Relaxed structures: I4/mcm CuAl2(110) on P6/mmm TaB2(10-11)

4 cells of CuAl2(110) on 6 of TaB2(10-11), with [1-10] along [10-1-2]; the film is strained by +0.4% and −3.5% in the plane and +1.2% along its normal. The learned potential PET-MAD placed the film on the substrate, for up to three pairs of terminations. DFT then relaxed up to 6 Å on each side of the interface, with the rest of the substrate held and the rest of the film rigid, and the same atoms of each slab alone.

The interface (48 Al, 72 B, 24 Cu and 36 Ta atoms), relaxed in r2SCAN+rVV10:
180
Lattice="0 8.5047 0 -9.2459 0 0 0 0 38.4" pbc="T T F"
B -9.244 1.838 7.296
B -6.162 1.838 7.296
B -3.08 1.838 7.296
B -7.703 6.091 7.296
B -4.621 6.091 7.296
B -1.539 6.091 7.296
B -7.704 2.491 7.571
B -4.622 2.491 7.571
B -1.54 2.491 7.571
B -9.245 6.744 7.571
B -6.163 6.744 7.571
B -3.081 6.744 7.571
Ta -7.704 0.058 7.702
Ta -4.622 0.058 7.702
Ta -1.54 0.058 7.702
Ta -9.245 4.311 7.702
Ta -6.163 4.311 7.702
Ta -3.081 4.311 7.702
B -7.704 3.587 9.337
B -4.622 3.587 9.337
B -1.54 3.587 9.337
B -9.245 7.839 9.337
B -6.163 7.839 9.337
B -3.081 7.839 9.337
Ta -9.244 1.771 9.693
Ta -6.162 1.771 9.693
Ta -3.08 1.771 9.693
Ta -7.703 6.023 9.693
Ta -4.621 6.023 9.693
Ta -1.54 6.023 9.693
B -6.164 4.177 10.016
B -3.082 4.177 10.016
B 0 4.177 10.016
B -7.705 8.43 10.016
B -4.623 8.43 10.016
B -1.541 8.43 10.016
B -7.705 1.073 11.407
B -4.623 1.073 11.407
B -1.541 1.073 11.407
B -6.164 5.325 11.407
B -3.082 5.325 11.407
B 0 5.325 11.407
Ta -7.705 3.482 11.749
Ta -4.623 3.482 11.749
Ta -1.541 3.482 11.749
Ta -6.163 7.734 11.749
Ta -3.082 7.734 11.749
Ta 0 7.734 11.749
B -6.164 1.632 12.098
B -3.082 1.632 12.098
B 0 1.632 12.098
B -7.705 5.884 12.098
B -4.623 5.884 12.098
B -1.541 5.884 12.098
B -6.164 2.749 13.483
B -3.082 2.749 13.483
B 0 2.749 13.483
B -7.705 7.001 13.483
B -4.623 7.001 13.483
B -1.541 7.001 13.483
Ta -7.705 0.901 13.827
Ta -4.619 0.904 13.82
Ta -1.541 0.899 13.836
Ta -9.242 5.152 13.835
Ta -6.163 5.157 13.816
Ta -3.081 5.153 13.834
B -7.704 3.305 14.195
B -4.621 3.307 14.193
B -1.54 3.301 14.206
B -9.245 7.553 14.204
B -6.161 7.561 14.191
B -3.08 7.555 14.201
B -6.162 0.186 15.539
B -4.614 4.435 15.549
B -3.074 0.178 15.567
B 0 0.179 15.574
B -7.705 4.431 15.557
B -1.537 4.434 15.579
Ta -9.242 2.575 15.924
Ta -6.163 2.569 15.918
Ta -3.078 2.575 15.92
Ta -7.701 6.825 15.917
Ta -4.613 6.822 15.922
Ta -1.536 6.829 15.927
B -6.161 4.993 16.247
B -7.712 0.744 16.268
B -4.609 0.743 16.255
B -1.537 0.726 16.3
B -9.242 4.984 16.291
B -3.072 4.993 16.288
B -7.706 1.863 17.711
B -4.612 1.863 17.684
B -1.538 1.895 17.654
B -9.233 6.135 17.671
B -6.159 6.116 17.665
B -3.076 6.119 17.729
Ta -6.152 0.064 17.863
Ta -7.688 4.294 17.918
Ta -4.632 4.301 17.889
Ta -3.078 0.043 17.952
Ta -0.001 0.051 17.964
Ta -1.529 4.309 17.961
B -6.146 2.444 18.322
B -3.087 2.435 18.346
B -7.667 6.707 18.336
B -4.653 6.706 18.347
B -1.522 6.652 18.345
B -9.245 2.414 18.356
Al -1.632 1.751 19.954
Al -8.842 5.924 20.004
Al -3.981 3.135 20.244
Al -3.982 5.76 20.192
Al -6.359 7.249 20.164
Al -6.335 1.422 20.252
Al -8.686 3.305 20.275
Al -1.712 7.636 20.269
Al -8.668 0.236 21.223
Al -1.719 4.481 21.231
Al -3.988 0.238 21.266
Al -6.35 4.474 21.359
Cu -7.495 2.327 22.202
Cu -5.172 2.315 22.221
Cu -2.848 2.352 22.248
Cu -0.559 2.353 22.236
Cu -7.516 6.6 22.217
Cu -5.183 6.589 22.22
Cu -2.869 6.601 22.207
Cu -0.563 6.604 22.213
Al -6.34 0.193 23.015
Al -1.709 0.232 22.997
Al -8.649 4.479 23.01
Al -4.019 4.46 23.017
Al -8.635 1.554 24.349
Al -6.337 3.122 24.349
Al -6.335 5.799 24.338
Al -1.716 5.813 24.348
Al -8.656 7.388 24.35
Al -4.024 1.547 24.351
Al -1.705 3.15 24.357
Al -4.01 7.38 24.351
Al -6.33 0.21 25.677
Al -1.707 0.21 25.677
Al -8.641 4.462 25.677
Al -4.018 4.462 25.677
Cu -7.486 2.336 26.477
Cu -5.175 2.336 26.476
Cu -2.863 2.336 26.477
Cu -0.551 2.336 26.476
Cu -7.486 6.588 26.476
Cu -5.174 6.588 26.477
Cu -2.863 6.588 26.476
Cu -0.551 6.588 26.477
Al -8.641 0.21 27.254
Al -4.018 0.21 27.254
Al -6.33 4.462 27.254
Al -1.707 4.462 27.254
Al -6.33 1.561 28.592
Al -1.707 1.561 28.592
Al -8.641 3.12 28.591
Al -4.018 3.12 28.591
Al -8.641 5.813 28.592
Al -4.018 5.813 28.592
Al -6.329 7.373 28.591
Al -1.706 7.373 28.591
Al -8.642 0.211 29.957
Al -4.019 0.211 29.957
Al -6.331 4.464 29.957
Al -1.708 4.464 29.957
Cu -7.485 2.337 30.711
Cu -5.173 2.336 30.711
Cu -2.862 2.337 30.711
Cu -0.55 2.336 30.711
Cu -7.484 6.589 30.711
Cu -5.173 6.59 30.711
Cu -2.861 6.589 30.711
Cu -0.55 6.59 30.711
Al -6.33 0.213 31.225
Al -1.707 0.213 31.225
Al -8.641 4.466 31.225
Al -4.018 4.466 31.225

The strained slab of I4/mcm CuAl2(110) alone (48 Al and 24 Cu atoms), relaxed in r2SCAN+rVV10:
72
Lattice="0 8.5047 0 -9.2459 0 0 0 0 25.6" pbc="T T F"
Al -6.273 1.545 7.221
Al -1.65 1.545 7.221
Al -8.585 3.053 7.221
Al -3.962 3.053 7.221
Al -8.584 5.797 7.221
Al -3.961 5.797 7.221
Al -6.273 7.305 7.221
Al -1.649 7.305 7.221
Al -8.585 0.172 8.407
Al -3.962 0.172 8.406
Al -6.273 4.424 8.407
Al -1.65 4.425 8.405
Cu -7.429 2.298 9.394
Cu -5.117 2.299 9.394
Cu -2.806 2.298 9.394
Cu -0.494 2.299 9.395
Cu -7.428 6.55 9.395
Cu -5.117 6.551 9.394
Cu -2.805 6.55 9.395
Cu -0.494 6.552 9.394
Al -6.272 0.172 10.085
Al -1.65 0.172 10.085
Al -8.585 4.425 10.085
Al -3.961 4.424 10.085
Al -8.583 1.507 11.5
Al -3.96 1.506 11.5
Al -6.272 3.09 11.5
Al -1.649 3.09 11.501
Al -6.271 5.758 11.5
Al -1.648 5.759 11.5
Al -8.582 7.343 11.5
Al -3.96 7.342 11.5
Al -6.27 0.171 12.825
Al -1.647 0.171 12.825
Al -8.581 4.424 12.825
Al -3.958 4.424 12.825
Cu -7.426 2.297 13.624
Cu -5.114 2.297 13.624
Cu -2.803 2.297 13.624
Cu -0.491 2.297 13.624
Cu -7.426 6.549 13.624
Cu -5.114 6.55 13.624
Cu -2.803 6.549 13.624
Cu -0.491 6.55 13.624
Al -8.581 0.171 14.401
Al -3.958 0.171 14.401
Al -6.27 4.423 14.401
Al -1.647 4.423 14.401
Al -6.269 1.522 15.74
Al -1.647 1.522 15.74
Al -8.581 3.082 15.738
Al -3.958 3.082 15.738
Al -8.581 5.774 15.74
Al -3.958 5.774 15.74
Al -6.269 7.334 15.738
Al -1.646 7.334 15.738
Al -8.582 0.173 17.104
Al -3.959 0.173 17.104
Al -6.271 4.425 17.104
Al -1.648 4.425 17.104
Cu -7.425 2.299 17.858
Cu -5.112 2.298 17.859
Cu -2.802 2.299 17.858
Cu -0.49 2.298 17.859
Cu -7.424 6.55 17.859
Cu -5.113 6.551 17.858
Cu -2.801 6.55 17.859
Cu -0.49 6.551 17.858
Al -6.27 0.174 18.372
Al -1.647 0.174 18.372
Al -8.581 4.427 18.372
Al -3.958 4.427 18.372

The interface (48 Al, 72 B, 24 Cu and 36 Ta atoms), relaxed in r2SCAN+rVV10:
180
Lattice="0 8.5047 0 -9.2459 0 0 0 0 38.4" pbc="T T F"
B -9.244 1.838 7.27
B -6.162 1.838 7.27
B -3.08 1.838 7.27
B -7.703 6.091 7.27
B -4.621 6.091 7.27
B -1.539 6.091 7.27
B -7.704 2.491 7.545
B -4.622 2.491 7.545
B -1.54 2.491 7.545
B -9.245 6.744 7.545
B -6.163 6.744 7.545
B -3.081 6.744 7.545
Ta -7.704 0.058 7.675
Ta -4.622 0.058 7.675
Ta -1.54 0.058 7.675
Ta -9.245 4.311 7.675
Ta -6.163 4.311 7.675
Ta -3.081 4.311 7.675
B -7.704 3.587 9.311
B -4.622 3.587 9.311
B -1.54 3.587 9.311
B -9.245 7.839 9.311
B -6.163 7.839 9.311
B -3.081 7.839 9.311
Ta -9.244 1.771 9.666
Ta -6.162 1.771 9.666
Ta -3.08 1.771 9.666
Ta -7.703 6.023 9.666
Ta -4.621 6.023 9.666
Ta -1.54 6.023 9.666
B -6.164 4.177 9.99
B -3.082 4.177 9.99
B 0 4.177 9.99
B -7.705 8.43 9.99
B -4.623 8.43 9.99
B -1.541 8.43 9.99
B -7.705 1.073 11.381
B -4.623 1.073 11.381
B -1.541 1.073 11.381
B -6.164 5.325 11.381
B -3.082 5.325 11.381
B 0 5.325 11.381
Ta -7.705 3.482 11.723
Ta -4.623 3.482 11.723
Ta -1.541 3.482 11.723
Ta -6.163 7.734 11.723
Ta -3.082 7.734 11.723
Ta 0 7.734 11.723
B -6.164 1.632 12.072
B -3.082 1.632 12.072
B 0 1.632 12.072
B -7.705 5.884 12.072
B -4.623 5.884 12.072
B -1.541 5.884 12.072
B -6.164 2.749 13.457
B -3.082 2.749 13.457
B 0 2.749 13.457
B -7.705 7.001 13.457
B -4.623 7.001 13.457
B -1.541 7.001 13.457
Ta -7.704 0.905 13.795
Ta -4.624 0.905 13.789
Ta -1.541 0.903 13.795
Ta -6.163 5.157 13.788
Ta -3.083 5.157 13.795
Ta 0.001 5.156 13.795
B -7.704 3.31 14.155
B -4.624 3.308 14.16
B -1.541 3.311 14.161
B -6.163 7.56 14.16
B -3.082 7.562 14.155
B 0 7.563 14.161
B -6.167 0.196 15.531
B -3.083 0.185 15.529
B 0 0.187 15.538
B -7.704 4.438 15.529
B -4.62 4.448 15.531
B -1.541 4.439 15.539
Ta -6.164 2.581 15.872
Ta -3.083 2.587 15.865
Ta -0.001 2.591 15.864
Ta -7.703 6.839 15.865
Ta -4.622 6.833 15.873
Ta -1.54 6.843 15.863
B -1.546 0.745 16.229
B -7.712 0.765 16.247
B -4.62 0.753 16.225
B -9.24 4.998 16.23
B -6.166 5.005 16.224
B -3.075 5.017 16.247
B -1.541 1.889 17.632
B 0 6.141 17.635
B -4.619 1.871 17.678
B -6.167 6.122 17.676
B -7.728 1.897 17.75
B -3.059 6.15 17.751
Ta -3.087 0.037 17.876
Ta -6.176 0.054 17.859
Ta 0 0.057 17.892
Ta -7.701 4.289 17.875
Ta -4.61 4.306 17.86
Ta -1.54 4.31 17.892
B -3.101 2.438 18.31
B -0.033 2.447 18.347
B -6.138 2.479 18.312
B -7.684 6.691 18.309
B -4.649 6.73 18.313
B -1.508 6.701 18.346
Al -1.838 1.409 19.896
Al -8.927 5.663 19.904
Al -6.555 1.437 20.21
Cu -3.063 3.533 20.213
Al -4.208 5.689 20.206
Cu -7.703 7.787 20.212
Cu -0.694 3.485 20.413
Cu -5.422 3.575 20.425
Cu -0.822 7.739 20.427
Cu -5.339 7.826 20.411
Cu -7.689 3.61 20.711
Cu -3.074 7.86 20.712
Al -8.866 1.345 21.328
Al -1.899 5.595 21.326
Al -4.196 1.47 21.426
Al -6.567 5.725 21.429
Al -6.541 0.01 22.646
Al -1.914 2.798 22.595
Al -4.221 4.263 22.648
Al -8.848 7.05 22.598
Al -1.886 0.115 22.702
Al -6.513 2.723 22.692
Al -8.877 4.366 22.701
Al -4.25 6.976 22.691
Al -8.855 1.369 23.982
Al -1.907 5.621 23.98
Al -4.221 1.407 24.063
Al -6.541 5.661 24.065
Cu -7.697 3.5 24.802
Cu -5.385 3.533 24.808
Cu -3.066 3.523 24.806
Cu -0.757 3.5 24.8
Cu -7.696 7.776 24.807
Cu -5.377 7.786 24.809
Cu -3.065 7.752 24.802
Cu -0.76 7.751 24.8
Al -6.536 1.385 25.615
Al -1.913 1.385 25.615
Al -8.848 5.637 25.615
Al -4.225 5.637 25.615
Al -8.85 0.058 26.934
Al -4.227 0.058 26.934
Al -8.85 2.721 26.936
Al -4.226 2.721 26.936
Al -6.538 4.31 26.934
Al -1.915 4.31 26.934
Al -6.538 6.974 26.936
Al -1.915 6.974 26.936
Al -6.541 1.387 28.337
Al -1.918 1.387 28.337
Al -8.852 5.64 28.337
Al -4.229 5.64 28.337
Cu -7.696 3.513 29.046
Cu -5.384 3.513 29.045
Cu -3.073 3.513 29.046
Cu -0.761 3.513 29.045
Cu -7.696 7.766 29.045
Cu -5.384 7.765 29.046
Cu -3.072 7.766 29.045
Cu -0.761 7.765 29.046
Al -8.852 1.385 30.026
Al -4.229 1.385 30.026
Al -6.541 5.638 30.026
Al -1.918 5.638 30.026
Al -6.543 0.012 31.212
Al -1.92 0.012 31.212
Al -6.542 2.757 31.212
Al -1.919 2.757 31.212
Al -8.855 4.264 31.212
Al -4.232 4.264 31.212
Al -8.853 7.01 31.212
Al -4.23 7.01 31.212

The strained slab of I4/mcm CuAl2(110) alone (48 Al and 24 Cu atoms), relaxed in r2SCAN+rVV10:
72
Lattice="0 8.5047 0 -9.2459 0 0 0 0 25.6" pbc="T T F"
Al -6.534 1.376 7.14
Al -1.911 1.376 7.14
Al -8.845 5.629 7.14
Al -4.222 5.629 7.141
Cu -7.689 3.503 7.717
Cu -5.377 3.502 7.717
Cu -3.066 3.503 7.717
Cu -0.754 3.502 7.717
Cu -7.689 7.755 7.717
Cu -5.378 7.755 7.717
Cu -3.066 7.755 7.717
Cu -0.755 7.755 7.717
Al -8.845 1.376 8.474
Al -4.222 1.376 8.475
Al -6.533 5.629 8.475
Al -1.91 5.629 8.475
Al -6.534 0.029 9.838
Al -1.911 0.029 9.838
Al -6.534 2.724 9.838
Al -1.911 2.724 9.838
Al -8.845 4.281 9.838
Al -4.222 4.281 9.838
Al -8.845 6.976 9.837
Al -4.222 6.976 9.838
Al -8.846 1.376 11.149
Al -4.223 1.376 11.149
Al -6.534 5.629 11.149
Al -1.911 5.629 11.149
Cu -7.69 3.502 11.97
Cu -5.379 3.503 11.97
Cu -3.067 3.502 11.97
Cu -0.756 3.503 11.97
Cu -7.69 7.755 11.97
Cu -5.379 7.754 11.97
Cu -3.067 7.755 11.97
Cu -0.756 7.754 11.97
Al -6.534 1.375 12.776
Al -1.911 1.375 12.776
Al -8.845 5.628 12.776
Al -4.223 5.628 12.776
Al -8.848 0.049 14.095
Al -4.225 0.049 14.095
Al -8.847 2.712 14.097
Al -4.224 2.712 14.097
Al -6.536 4.301 14.095
Al -1.913 4.301 14.095
Al -6.536 6.964 14.097
Al -1.913 6.964 14.097
Al -6.538 1.378 15.498
Al -1.916 1.378 15.498
Al -8.85 5.63 15.498
Al -4.227 5.63 15.498
Cu -7.693 3.504 16.206
Cu -5.382 3.504 16.206
Cu -3.071 3.504 16.206
Cu -0.759 3.504 16.206
Cu -7.693 7.756 16.206
Cu -5.382 7.756 16.206
Cu -3.07 7.756 16.206
Cu -0.759 7.756 16.206
Al -8.85 1.376 17.187
Al -4.227 1.376 17.187
Al -6.538 5.628 17.187
Al -1.915 5.628 17.187
Al -6.541 0.003 18.372
Al -1.918 0.003 18.372
Al -6.539 2.748 18.373
Al -1.916 2.748 18.373
Al -8.852 4.255 18.372
Al -4.229 4.255 18.372
Al -8.851 7 18.373
Al -4.228 7 18.373
